Relaxed crystal structures

YCo3ZnB (P6/mmm), relaxed in r2SCAN:
{"group": "P6/mmm", "cell": {"a": 5.079, "c": 6.821}, "sites": [["Y", "1a", 0, 0, 0], ["Y", "1b", 0, 0, 0.5], ["Co", "6i", 0.5, 0, 0.2953], ["Zn", "2c", "1/3", "2/3", 0], ["B", "2d", "1/3", "2/3", 0.5]]}

YCoNi4 (P6/mmm), relaxed in r2SCAN:
{"group": "P6/mmm", "cell": {"a": 8.418, "c": 3.932}, "sites": [["Y", "1a", 0, 0, 0], ["Y", "2c", "1/3", "2/3", 0], ["Ni", "6j", 0.3355, 0, 0], ["Ni", "6m", 0.1696, 0.3392, 0.5], ["Co", "3g", 0.5, 0, 0.5]]}

YNi3Pt2 (P6/mmm), relaxed in r2SCAN:
{"group": "P6/mmm", "cell": {"a": 5.04, "c": 4.183}, "sites": [["Y", "1a", 0, 0, 0], ["Pt", "2c", "1/3", "2/3", 0], ["Ni", "3g", 0.5, 0, 0.5]]}

YFeRh2B2 (P6/mmm), relaxed in r2SCAN:
{"group": "P6/mmm", "cell": {"a": 9.166, "c": 3.112}, "sites": [["Y", "1a", 0, 0, 0], ["Y", "2c", "1/3", "2/3", 0], ["B", "6j", 0.3442, 0, 0], ["Rh", "6m", 0.1715, 0.343, 0.5], ["Fe", "3g", 0.5, 0, 0.5]]}

YCo3Zn2 (P6/mmm), relaxed in r2SCAN:
{"group": "P6/mmm", "cell": {"a": 5.001, "c": 4.074}, "sites": [["Y", "1a", 0, 0, 0], ["Zn", "2c", "1/3", "2/3", 0], ["Co", "3g", 0.5, 0, 0.5]]}

YCo2NiZn2 (P6/mmm), relaxed in r2SCAN:
{"group": "P6/mmm", "cell": {"a": 8.703, "c": 4.054}, "sites": [["Y", "1a", 0, 0, 0], ["Y", "2c", "1/3", "2/3", 0], ["Zn", "6j", 0.3384, 0, 0], ["Co", "6m", 0.1627, 0.3254, 0.5], ["Ni", "3g", 0.5, 0, 0.5]]}

YMn3Fe2 (P6/mmm), relaxed in r2SCAN:
{"group": "P6/mmm", "cell": {"a": 9.032, "c": 4.206}, "sites": [["Y", "1a", 0, 0, 0], ["Y", "2c", "1/3", "2/3", 0], ["Mn", "6j", 0.3339, 0, 0], ["Fe", "6m", 0.1598, 0.3196, 0.5], ["Mn", "3g", 0.5, 0, 0.5]]}
